Computed properties of CsPbH (P21/m)

This crystal was derived from KSnH (P21/m; itself a constructed crystal) by replacing K by Cs, then replacing Sn by Pb.

PBEsol: plane-wave DFT (VASP), gave the structure
HSE06: hybrid DFT (VASP), at the PBEsol geometry
PET-MAD-S 1.6: machine-learned potential, relaxed for itself
r2SCAN: meta-GGA DFT (GPAW), relaxed for itself

Computing times, on virtual CPUs of a shared AMD EPYC server
Method | k-points | One run
PBEsol (VASP) | 5×5×4 | not given
r2SCAN (GPAW) | 5×5×4 | 3.8 min on 2 CPUs
LMBJ (VASP) | 5×5×4 | not given
HSE06 (VASP) | 3×3×2 | not given
HSE03 (VASP) | 3×3×2 | not given
PET-MAD-S 1.6 | n/a | under 1 s on 1 CPU
One run is the wall time to compute the 6-atom cell from scratch, at fixed geometry with those k-points, plus any analysis of its bands, orbitals and charges, which differs between methods.

Spin-orbit coupling is left out of the properties listed below, though the crystal holds Pb.

The crystal is monoclinic (P21/m). Its primitive cell in POSCAR format:
CsPbH
1.0
5.7787 0 0.0315
0 4.9026 0
-2.8276 0 7.2291
H Cs Pb
2 2 2
Direct
0.1108 0.75 0.8843
0.8892 0.25 0.1157
0.1496 0.75 0.2834
0.8504 0.25 0.7166
0.4291 0.75 0.8647
0.5709 0.25 0.1353

Cs has 3 H at 2.93 to 3.02 Å.

Property | Method and value
Band gap (eV) | PBEsol gives 0.25, HSE06 gives 0.66, r2SCAN gives 0.48
Formation energy (eV/atom) | PBEsol gives −0.163, PET-MAD-S 1.6 gives −0.262, r2SCAN gives −0.265
Volume per atom (Å³) | PBEsol gives 34.21, PET-MAD-S 1.6 gives 35.91, r2SCAN gives 36.03
Bulk modulus (GPa) | PBEsol gives 11, PET-MAD-S 1.6 gives 10, r2SCAN gives 11
Harmonic-mean electron mass (m_e) | r2SCAN gives 0.120
Harmonic-mean hole mass (m_e) | r2SCAN gives 1.54
Shear modulus (GPa) | PBEsol gives 5, PET-MAD-S 1.6 gives 7, r2SCAN gives 5
Debye temperature from elasticity (K) | PBEsol gives 99, PET-MAD-S 1.6 gives 118, r2SCAN gives 97

At 0 K, PBEsol finds no imaginary vibration at the zone centre.